Relaxed surfaces of GeNb2Mo2S8 (Cmce)

Miller indices refer to the conventional cell with roughly a = 6.6 Å, b = 11.4 Å, c = 13.6 Å. A slab's termination, or an adsorbate's site, needn't be the most stable one. Unless it was free, the lattice is the bulk crystal's, which may come from another functional.

A (001) slab (4 Ge, 8 Mo, 8 Nb and 32 S atoms), relaxed in r2SCAN:
52
Lattice="6.5475 0 0 -0.0002 11.3407 0 0 0 28.4257" pbc="T T F"
Ge 4.898 2.809 7.836
S 1.69 0.944 9.235
S 4.911 0.877 9.212
S 0.104 3.846 9.227
S 3.233 3.807 9.214
S 1.634 6.638 9.247
S 0.004 9.442 9.245
S 4.966 6.681 9.269
S 3.318 9.47 9.257
Nb 0.061 0.008 10.784
Mo 1.651 2.808 10.792
Nb 4.966 2.859 10.793
Mo 0.017 5.683 10.811
Nb 3.315 5.719 10.788
Nb 1.689 8.54 10.811
Mo 4.917 8.546 10.819
Mo 3.279 11.337 10.801
S 4.914 0.953 12.349
S 0.054 3.796 12.336
S 3.282 3.769 12.344
S 1.7 0.973 12.364
S 1.631 6.624 12.379
S 4.964 6.655 12.363
S 0.006 9.451 12.383
S 3.32 9.491 12.374
Ge 0 0 14.213
Ge 3.274 5.67 14.213
S 6.541 1.889 16.042
S 4.916 4.717 16.046
S 3.227 1.849 16.052
S 1.583 4.686 16.063
S 6.494 7.544 16.09
S 3.265 7.572 16.082
S 1.633 10.388 16.077
S 4.847 10.368 16.061
Mo 3.268 0.004 17.625
Mo 1.63 2.795 17.607
Nb 4.858 2.801 17.614
Nb 3.233 5.622 17.638
Mo 6.531 5.657 17.615
Nb 1.581 8.482 17.633
Mo 4.896 8.532 17.633
Nb 6.486 11.333 17.642
S 3.229 1.871 19.169
S 6.543 1.899 19.181
S 1.581 4.66 19.157
S 4.914 4.703 19.178
S 3.314 7.534 19.211
S 6.443 7.495 19.199
S 4.857 10.396 19.191
S 1.637 10.464 19.214
Ge 1.65 8.532 20.59

A (001) slab (8 Ge, 16 Mo, 16 Nb and 64 S atoms), relaxed in r2SCAN with the first 54 atoms held:
104
Lattice="6.5475 0 0 -0.0002 11.3407 0 0 0 42.0714" pbc="T T F"
Ge 0 0 14.213
Ge 3.274 5.67 14.213
S 3.22 1.859 16.071
S 6.546 1.894 16.06
S 1.578 4.691 16.068
S 4.913 4.722 16.06
S 6.494 7.529 16.071
S 3.272 7.565 16.06
S 1.64 10.392 16.06
S 4.851 10.361 16.068
Mo 1.627 2.829 17.624
Nb 4.859 2.805 17.608
Nb 3.222 5.64 17.641
Mo 6.537 5.664 17.624
Nb 1.585 8.476 17.608
Mo 4.9 8.5 17.624
Mo 3.263 11.335 17.624
Nb 6.495 11.311 17.641
S 0.003 1.887 19.189
S 3.214 1.856 19.181
S 1.583 4.694 19.178
S 4.909 4.729 19.189
S 6.488 7.526 19.181
S 3.276 7.557 19.189
S 1.635 10.4 19.189
S 4.857 10.365 19.178
Ge 4.911 2.835 21.036
Ge 1.637 8.506 21.036
S 4.912 0.941 22.882
S 1.691 0.976 22.894
S 0.059 3.814 22.89
S 3.271 3.783 22.882
S 1.638 6.611 22.882
S 4.964 6.646 22.894
S 3.333 9.485 22.89
S 6.544 9.454 22.882
Nb 0.052 0.03 24.431
Mo 3.284 0.006 24.447
Mo 1.647 2.841 24.447
Mo 0.01 5.676 24.447
Nb 3.326 5.7 24.431
Mo 4.921 8.511 24.447
Nb 4.963 2.865 24.464
Nb 1.689 8.536 24.464
S 4.908 0.948 26.012
S 1.696 0.979 26.004
S 0.054 3.811 26.001
S 3.275 3.776 26.012
S 1.634 6.619 26.012
S 4.97 6.65 26.004
S 0.001 9.447 26.012
S 3.327 9.482 26.001
Ge 0 0 27.859
Ge 3.274 5.67 27.859
Ge 4.894 2.808 7.834
S 1.688 0.942 9.233
S 4.91 0.875 9.211
S 0.102 3.847 9.225
S 3.232 3.807 9.213
S 1.631 6.639 9.249
S 0.003 9.44 9.248
S 4.965 6.682 9.271
S 3.317 9.467 9.258
Nb 0.06 0.008 10.785
Mo 1.649 2.807 10.789
Nb 4.964 2.858 10.79
Mo 0.015 5.682 10.812
Nb 3.313 5.718 10.788
Nb 1.688 8.539 10.815
Mo 4.915 8.546 10.823
Mo 3.277 11.335 10.799
S 4.911 0.953 12.347
S 0.053 3.794 12.334
S 3.279 3.766 12.34
S 1.7 0.973 12.363
S 1.631 6.622 12.382
S 4.961 6.652 12.365
S 0.005 9.453 12.388
S 3.318 9.492 12.376
S 3.229 1.848 29.695
S 6.542 1.888 29.683
S 1.586 4.688 29.707
S 4.917 4.719 29.69
S 6.495 7.547 29.737
S 3.268 7.575 29.732
S 1.637 10.388 29.724
S 4.847 10.368 29.708
Mo 1.632 2.795 31.248
Mo 3.27 0.005 31.273
Nb 4.859 2.802 31.257
Nb 3.235 5.623 31.283
Mo 6.532 5.658 31.259
Nb 1.583 8.483 31.281
Mo 4.898 8.534 31.283
Nb 6.488 11.333 31.287
S 3.23 1.874 32.813
S 6.544 1.901 32.823
S 1.582 4.659 32.8
S 4.916 4.702 32.823
S 6.445 7.494 32.846
S 4.86 10.399 32.839
S 3.316 7.534 32.858
S 1.638 10.465 32.86
Ge 1.653 8.533 34.238
